Relaxed structures from a DFT study of gaseous PdCpF; name: (cyclopentadienyl)fluoropalladium

They can include metastable forms and fragments. An ion may have rearranged or come apart. Learned potentials proposed many of the starting structures.

The neutral form of PdCpF (5 C, 1 F, 5 H and 1 Pd atoms, triplet), relaxed in ωB97X-D3(BJ):
12
pbc="F F F"
Pd 1.306 0.253 0.616
C -0.588 -0.998 0.625
C 0.091 -1.189 -0.607
C 0.09 0.05 -1.304
C -0.595 1.006 -0.503
C -1.014 0.36 0.688
H -0.75 -1.748 1.384
H 0.526 -2.114 -0.957
H 0.538 0.237 -2.268
H -0.738 2.049 -0.743
H -1.536 0.823 1.512
F 2.671 1.271 1.557

The cation of PdCpF (5 C, 1 F, 5 H and 1 Pd atoms, charge +1, doublet), relaxed in ωB97X-D3(BJ):
12
pbc="F F F"
Pd 1.128 0.198 0.814
C -0.713 -1.016 0.587
C 0.063 -1.218 -0.599
C 0.29 0.05 -1.172
C -0.437 1.037 -0.37
C -1.124 0.346 0.66
H -0.986 -1.79 1.292
H 0.491 -2.155 -0.928
H 0.897 0.274 -2.039
H -0.453 2.103 -0.558
H -1.736 0.793 1.431
F 2.579 1.377 0.883

The anion of PdCpF (5 C, 1 F, 5 H and 1 Pd atoms, charge -1, doublet), relaxed in ωB97X-D3(BJ):
12
pbc="F F F"
Pd 1.505 -0.408 0.824
C -0.637 -0.802 0.622
C -0.126 -1.04 -0.691
C -0.15 0.207 -1.397
C -0.562 1.199 -0.517
C -0.825 0.599 0.752
H -0.905 -1.555 1.351
H 0.033 -2.013 -1.136
H 0.18 0.355 -2.418
H -0.599 2.261 -0.727
H -1.185 1.108 1.636
F 3.27 0.088 1.701
